Relaxed structures: Zn0.375Cd0.625Se/Hg0.125Cd0.6875Mg0.1875S0.25Se0.625Te0.125 on Zn0.3125Cd0.6875Se(001)

Each layer is strained to the substrate's lattice, and an alloy is one quasirandom cell.

Bulk Zn0.375Cd0.625Se, strained in its (001) plane (Zn0.375Cd0.625Se), relaxed in r2SCAN+rVV10:
{"group": "Pm", "cell": {"a": 8.441, "b": 8.441, "c": 11.79, "beta": 90.0}, "sites": [["Cd", "1a", 0.4971, 0, 0.068], ["Cd", "1b", 0.0039, 0.5, 0.0691], ["Cd", "1b", 0.4927, 0.5, 0.5565], ["Cd", "1b", 0.4959, 0.5, 0.0685], ["Cd", "2c", 0.2449, 0.2445, 0.806], ["Cd", "2c", 0.7549, 0.2445, 0.3167], ["Cd", "2c", 0.7562, 0.2444, 0.8074], ["Se", "1a", 0.2366, 0, 0.9439], ["Se", "1a", 0.2491, 0, 0.438], ["Se", "1a", 0.7493, 0, 0.4538], ["Se", "1a", 0.7652, 0, 0.9494], ["Se", "1b", 0.2348, 0.5, 0.427], ["Se", "1b", 0.2498, 0.5, 0.9324], ["Se", "1b", 0.75, 0.5, 0.9377], ["Se", "1b", 0.7628, 0.5, 0.4431], ["Se", "2c", 0.0015, 0.2501, 0.667], ["Se", "2c", 0.0137, 0.2359, 0.191], ["Se", "2c", 0.4862, 0.2499, 0.2022], ["Se", "2c", 0.4997, 0.2359, 0.6781], ["Zn", "1a", 0.0045, 0, 0.5567], ["Zn", "1a", 0.0055, 0, 0.0687], ["Zn", "1a", 0.4941, 0, 0.5573], ["Zn", "1b", 0.005, 0.5, 0.5557], ["Zn", "2c", 0.2448, 0.245, 0.3187]]}

Bulk Hg0.125Cd0.6875Mg0.1875S0.25Se0.625Te0.125, strained in its (001) plane (11 Cd, 2 Hg, 3 Mg, 4 S, 10 Se and 2 Te atoms), relaxed in r2SCAN+rVV10:
32
Lattice="8.4414 0 0 0 8.4414 0 0 0 12.4532" pbc="T T T"
Cd 4.248 8.378 0.75
Cd 8.405 0.014 0.842
Cd 4.29 4.257 0.801
Mg 8.357 4.242 0.873
Se 2.143 0.02 2.33
Se 2.092 4.204 2.269
S 6.351 4.153 2.325
Se 6.286 0.073 2.396
Cd 2.249 6.312 3.841
Cd 6.234 6.268 3.761
Cd 2.163 2.134 3.929
Mg 6.27 2.194 3.854
S 4.299 2.095 5.328
Se 8.367 2.111 5.374
S 4.265 6.35 5.369
Te 8.434 6.299 5.442
Cd 4.244 0.012 6.841
Hg 4.228 4.211 6.82
Mg 8.29 4.067 6.978
Cd 0.019 0.085 7.096
Te 2.073 4.224 8.549
Se 6.306 4.255 8.529
Se 2.201 8.437 8.571
Se 6.277 8.431 8.557
Hg 6.35 2.131 10.113
Cd 2.123 2.033 10.236
Cd 6.29 6.337 10.17
Cd 2.17 6.404 10.282
Se 4.257 2.108 11.739
S 4.265 6.312 11.731
Se 8.431 2.175 11.784
Se 8.41 6.296 11.772

A superlattice of the two layers (32 Cd, 2 Hg, 5 Mg, 7 S, 38 Se, 3 Te and 9 Zn atoms), relaxed in r2SCAN:
96
Lattice="8.4414 0 0 0 8.4414 0 0 0 36.3562" pbc="T T T"
Cd 4.254 0.073 0.62
Cd 4.235 4.168 0.675
Zn 8.433 0.19 0.787
Cd 0.003 4.046 0.874
Se 2.047 0.179 2.148
Se 6.417 0.166 2.19
Se 2.176 4.097 2.34
Se 6.281 4.099 2.359
Cd 2.077 6.415 3.625
Zn 2.112 2.076 3.727
Zn 6.342 2.079 3.741
Cd 6.374 6.402 3.658
Se 4.223 1.991 5.048
Se 0.009 2.114 5.104
Se 4.217 6.456 5.163
Se 0.014 6.335 5.261
Zn 0.005 0.04 6.495
Zn 4.222 0.03 6.532
Zn 0.005 4.188 6.521
Cd 4.222 4.195 6.537
Se 2.102 0.015 7.827
Se 6.345 0.014 7.825
Se 1.986 4.228 7.968
Se 6.461 4.228 7.965
Cd 2.063 2.068 9.475
Cd 6.38 2.067 9.477
Cd 2.059 6.396 9.494
Cd 6.384 6.396 9.496
Se 4.22 2.095 10.977
Se 4.22 6.35 11.027
Se 0.003 1.983 11.116
Se 0.002 6.481 11.173
Cd 0 4.208 12.541
Zn 0.006 0.046 12.619
Cd 4.205 0.029 12.618
Cd 4.214 4.196 12.56
Se 1.988 0.09 14.096
Se 6.443 0.098 14.058
Se 2.099 4.127 14.134
Se 6.335 4.125 14.121
Zn 2.053 2.109 15.528
Zn 6.378 2.096 15.503
Cd 6.375 6.35 15.548
Cd 2.053 6.331 15.598
Se 4.227 2.091 16.769
Se 8.423 2.177 16.927
Se 4.232 6.315 17.075
Se 8.412 6.253 17.211
Cd 4.216 0.09 18.481
Cd 4.287 4.093 18.508
Cd 8.423 0.077 18.551
Mg 8.349 4.13 18.639
Se 2.097 4.135 20.007
Se 2.132 0.057 20.082
Se 6.286 0.107 20.103
S 6.334 4.087 20.066
Cd 6.226 6.265 21.43
Cd 2.255 6.293 21.519
Mg 6.253 2.17 21.622
Cd 2.142 2.127 21.733
S 4.295 2.083 23.1
S 4.266 6.347 23.073
Te 8.43 6.278 23.131
Se 8.338 2.096 23.151
Hg 4.219 4.23 24.555
Cd 4.249 8.426 24.592
Mg 8.275 4.073 24.716
Cd 0.017 0.036 24.83
Te 2.062 4.222 26.287
Se 6.3 4.256 26.272
Se 2.197 8.428 26.321
Se 6.283 8.418 26.313
Hg 6.362 2.135 27.857
Cd 6.299 6.326 27.928
Cd 2.132 2.033 27.986
Cd 2.17 6.396 28.032
Se 4.268 2.119 29.501
Se 8.437 2.162 29.549
S 4.268 6.305 29.482
Se 8.415 6.27 29.53
Cd 4.274 8.374 30.948
Cd 4.287 4.269 31.032
Mg 8.354 4.225 31.094
Cd 8.403 8.43 31.052
Se 2.078 4.234 32.496
Se 2.158 8.428 32.519
Se 6.293 0.038 32.626
S 6.363 4.172 32.555
Mg 6.27 2.191 34.028
Cd 2.158 2.114 34.081
Cd 2.232 6.326 34.1
Cd 6.253 6.253 34.053
Se 8.376 2.034 35.535
S 4.294 2.149 35.471
S 4.252 6.317 35.642
Te 0.005 6.406 35.759
